Relaxed structures from a DFT study of the aqueous oxidation of the Ga-Sb bond of Ga(OH)2(H2O)-SbH2 (a cluster model of GaSb) by H2O2; 3 further explicit waters, multistep oxidation

They can include metastable forms and fragments. Learned potentials proposed many of the starting structures.

The reactants' complex (1 Ga, 14 H, 8 O and 1 Sb atoms, singlet), relaxed in B3LYP-D4 in a continuum of water:
24
pbc="F F F"
O 1.758 -0.387 -1.903
Ga 0.41 0.854 -1.474
O -1.163 -0.164 -1.245
O 1.068 1.099 0.389
Sb 0.285 3.182 -2.682
O 2.184 -1.195 1.197
O 2.683 -1.887 0.032
O 0.027 -2.553 1.912
O -0.841 1.595 2.141
O -1.871 -0.74 1.22
H 1.566 -0.868 -2.722
H -1.907 0.261 -1.698
H 1.507 0.27 0.738
H 0.361 1.356 1.057
H -0.455 2.46 -4.058
H -1.255 3.493 -1.979
H 1.384 -1.745 1.462
H 2.313 -1.335 -0.734
H -0.098 -3.347 1.37
H -0.723 -1.951 1.668
H -1.4 2.347 1.893
H -1.368 0.789 1.91
H -2.806 -0.994 1.249
H -1.66 -0.539 0.255

The products' complex (1 Ga, 14 H, 8 O and 1 Sb atoms, singlet), relaxed in B3LYP-D4 in a continuum of water:
24
pbc="F F F"
O -0.551 -2.141 -0.691
Ga -1.226 -0.418 -0.744
O -2.774 -0.278 -1.725
O -1.306 0.209 1.006
Sb -0.206 2.629 -2.299
O 0.106 0.672 -1.607
O 2.271 0.52 -0.15
O 1.778 -2.081 0.624
O 0.695 1.953 1.589
O 0.113 -1.355 2.812
H -0.508 -2.534 -1.576
H -2.95 0.647 -1.955
H 1.856 1.041 0.579
H -2.196 0.499 1.256
H -1.671 2.759 -1.408
H -1.066 2.022 -3.657
H 0.992 0.611 -1.115
H 2.225 -0.419 0.15
H 2.338 -2.853 0.459
H 0.954 -2.206 0.076
H 0.868 1.872 2.538
H -0.082 1.359 1.417
H 0.794 -1.7 2.199
H -0.455 -0.807 2.223

An intermediate (1 Ga, 14 H, 8 O and 1 Sb atoms, singlet), relaxed in B3LYP-D4 in a continuum of water:
24
pbc="F F F"
O -0.004 -0.399 1.69
Ga -0.157 -1.044 -0.191
O 1.55 -1.777 -0.405
O -2.088 2.163 -0.178
Sb -2.467 -2.221 -0.57
O -0.128 0.609 -1.182
O 1.103 1.381 -1.096
O -2.265 0.849 2.186
O 2.757 -0.356 -2.308
O 1.873 1.446 1.522
H 2.774 1.1 1.607
H 1.51 -2.742 -0.48
H -2.854 2.065 -0.764
H -1.368 1.617 -0.596
H -1.813 -3.164 -1.851
H -2.056 -3.435 0.577
H -2.288 1.388 1.351
H 1.699 1.489 0.548
H -0.849 0.075 1.969
H -2.23 1.492 2.91
H 2.459 -0.636 -3.186
H 1.741 0.842 -1.642
H 0.737 0.275 1.762
H 2.365 -1.018 -1.671

An intermediate (1 Ga, 14 H, 8 O and 1 Sb atoms, singlet), relaxed in B3LYP-D4 in a continuum of water:
24
pbc="F F F"
O 0.099 -1.387 -0.494
Ga 0.494 -0.533 1.143
O 2.31 -0.141 1.019
O 3.466 0.569 -1.296
Sb -0.716 -1.323 3.33
O -0.355 1.29 0.684
O 0.228 2.183 -0.285
O -2.52 -1.348 -1.054
O -2.792 1.091 0.013
O 0.866 0.526 -2.242
H 0.495 -2.27 -0.554
H 2.676 0.213 1.843
H 3.1 0.295 -0.41
H 4.046 -0.158 -1.567
H -2.204 -0.699 2.736
H -0.358 0.17 4.105
H -1.362 1.236 0.435
H 0.435 1.582 -1.072
H -2.619 -1.356 -2.018
H -1.539 -1.419 -0.888
H -2.8 0.183 -0.403
H -3.363 1.026 0.794
H 0.572 -0.275 -1.737
H 1.84 0.543 -2.083

A reactant or product on its own (1 Ga, 6 H, 4 O and 1 Sb atoms, singlet), relaxed in B3LYP-D4 in a continuum of water:
12
pbc="F F F"
O -1.041 -1.461 0.846
Ga -0.921 0.071 -0.165
O -1.999 1.52 0.212
O -1.029 -0.449 -1.925
O 0.886 0.74 0.189
Sb 2.744 -0.256 0.081
H -0.945 -1.275 1.792
H -1.961 1.756 1.151
H -1.098 0.311 -2.521
H 0.984 1.698 0.06
H 2.117 -1.358 -1.078
H 2.264 -1.297 1.358
